Relaxed structures: ScBiSe3

In ScBiSe3, a fraction x of the Bi atoms was replaced by Sb. Every composition used one cell of 10 atoms with 2 of these sites, and the atoms and the lattice relaxed.

ScBiSe3 (Cm), relaxed in r2SCAN+D3(BJ) (our DFT code):
{"group": "Cm", "cell": {"a": 6.898, "b": 3.983, "c": 9.856, "beta": 103.48}, "sites": [["Bi", "2a", 0.2958, 0.5, 0.3875], ["Sc", "2a", 0.4983, 0.5, 0.9949], ["Se", "2a", 0.12, 0.5, 0.8598], ["Se", "2a", 0.1846, 0, 0.5541], ["Se", "2a", 0.3896, 0, 0.1686]]}

ScBiSe3 (Cm), relaxed in rVV10 (our DFT code):
{"group": "Cm", "cell": {"a": 7.007, "b": 4.046, "c": 9.879, "beta": 103.66}, "sites": [["Bi", "2a", 0.2969, 0.5, 0.3909], ["Sc", "2a", 0.4973, 0.5, 0.992], ["Se", "2a", 0.1185, 0.5, 0.8552], ["Se", "2a", 0.1869, 0, 0.561], ["Se", "2a", 0.3887, 0, 0.1659]]}

ScBiSe3 (Cm), relaxed in r2SCAN+D3(BJ)-ATM (our DFT code):
{"group": "Cm", "cell": {"a": 6.909, "b": 3.989, "c": 9.9, "beta": 103.44}, "sites": [["Bi", "2a", 0.2955, 0.5, 0.3866], ["Sc", "2a", 0.4985, 0.5, 0.9956], ["Se", "2a", 0.1206, 0.5, 0.8614], ["Se", "2a", 0.184, 0, 0.5524], ["Se", "2a", 0.3897, 0, 0.1689]]}

ScBiSe3 (Cm), relaxed in LDA (CP2K):
{"group": "Cm", "cell": {"a": 6.803, "b": 3.928, "c": 9.578, "beta": 103.67}, "sites": [["Bi", "2a", 0.2971, 0.5, 0.3914], ["Sc", "2a", 0.4974, 0.5, 0.9921], ["Se", "2a", 0.1172, 0.5, 0.8511], ["Se", "2a", 0.1882, 0, 0.5649], ["Se", "2a", 0.3885, 0, 0.1654]]}

Sc2BiSbSe6 (Cm), relaxed in rVV10 (our DFT code):
{"group": "Cm", "cell": {"a": 19.262, "b": 4.022, "c": 6.965, "beta": 96.96}, "sites": [["Bi", "2a", 0.3067, 0.5, 0.6007], ["Sb", "2a", 0.3018, 0, 0.1027], ["Sc", "2a", 0.0035, 0.5, 0.5012], ["Sc", "2a", 0.0037, 0, 0.0011], ["Se", "2a", 0.0727, 0.5, 0.1909], ["Se", "2a", 0.0736, 0, 0.6914], ["Se", "2a", 0.2202, 0, 0.3999], ["Se", "2a", 0.2206, 0.5, 0.9132], ["Se", "2a", 0.4158, 0.5, 0.3052], ["Se", "2a", 0.4165, 0, 0.8054]]}

Sc2BiSbSe6 (Cm), relaxed in r2SCAN+D3(BJ)-ATM (our DFT code):
{"group": "Cm", "cell": {"a": 19.301, "b": 3.962, "c": 6.864, "beta": 96.84}, "sites": [["Bi", "2a", 0.1909, 0, 0.3987], ["Sb", "2a", 0.1962, 0.5, 0.8962], ["Sc", "2a", 0.4981, 0.5, 0.9995], ["Sc", "2a", 0.4983, 0, 0.4995], ["Se", "2a", 0.085, 0.5, 0.1955], ["Se", "2a", 0.0859, 0, 0.6952], ["Se", "2a", 0.2752, 0, 0.0842], ["Se", "2a", 0.2755, 0.5, 0.5998], ["Se", "2a", 0.4295, 0.5, 0.3096], ["Se", "2a", 0.4302, 0, 0.8102]]}

Sc2BiSbSe6 (Cm), relaxed in LDA (CP2K):
{"group": "Cm", "cell": {"a": 18.681, "b": 3.903, "c": 6.761, "beta": 96.95}, "sites": [["Bi", "2a", 0.1943, 0, 0.3993], ["Sb", "2a", 0.1971, 0.5, 0.8974], ["Sc", "2a", 0.4964, 0.5, 0.9989], ["Sc", "2a", 0.4967, 0, 0.4988], ["Se", "2a", 0.0835, 0.5, 0.1931], ["Se", "2a", 0.0844, 0, 0.6963], ["Se", "2a", 0.2808, 0, 0.0871], ["Se", "2a", 0.2817, 0.5, 0.6009], ["Se", "2a", 0.4247, 0.5, 0.3084], ["Se", "2a", 0.4252, 0, 0.8081]]}

ScSbSe3 (Cm), relaxed in r2SCAN+D3(BJ) (our DFT code):
{"group": "Cm", "cell": {"a": 6.807, "b": 3.93, "c": 9.747, "beta": 103.45}, "sites": [["Sb", "2a", 0.2958, 0.5, 0.3877], ["Sc", "2a", 0.4989, 0.5, 0.9968], ["Se", "2a", 0.1189, 0.5, 0.8566], ["Se", "2a", 0.1833, 0, 0.5501], ["Se", "2a", 0.3913, 0, 0.1737]]}

ScSbSe3 (Cm), relaxed in rVV10 (our DFT code):
{"group": "Cm", "cell": {"a": 6.923, "b": 3.998, "c": 9.788, "beta": 103.62}, "sites": [["Sb", "2a", 0.297, 0.5, 0.3914], ["Sc", "2a", 0.498, 0.5, 0.9939], ["Se", "2a", 0.1176, 0.5, 0.8524], ["Se", "2a", 0.1855, 0, 0.5569], ["Se", "2a", 0.3902, 0, 0.1703]]}

ScSbSe3 (Cm), relaxed in r2SCAN+D3(BJ)-ATM (our DFT code):
{"group": "Cm", "cell": {"a": 6.817, "b": 3.936, "c": 9.79, "beta": 103.41}, "sites": [["Sb", "2a", 0.2045, 0, 0.6131], ["Sc", "2a", 0.0008, 0, 0.0026], ["Se", "2a", 0.1086, 0.5, 0.8261], ["Se", "2a", 0.3173, 0.5, 0.4515], ["Se", "2a", 0.3805, 0, 0.1418]]}
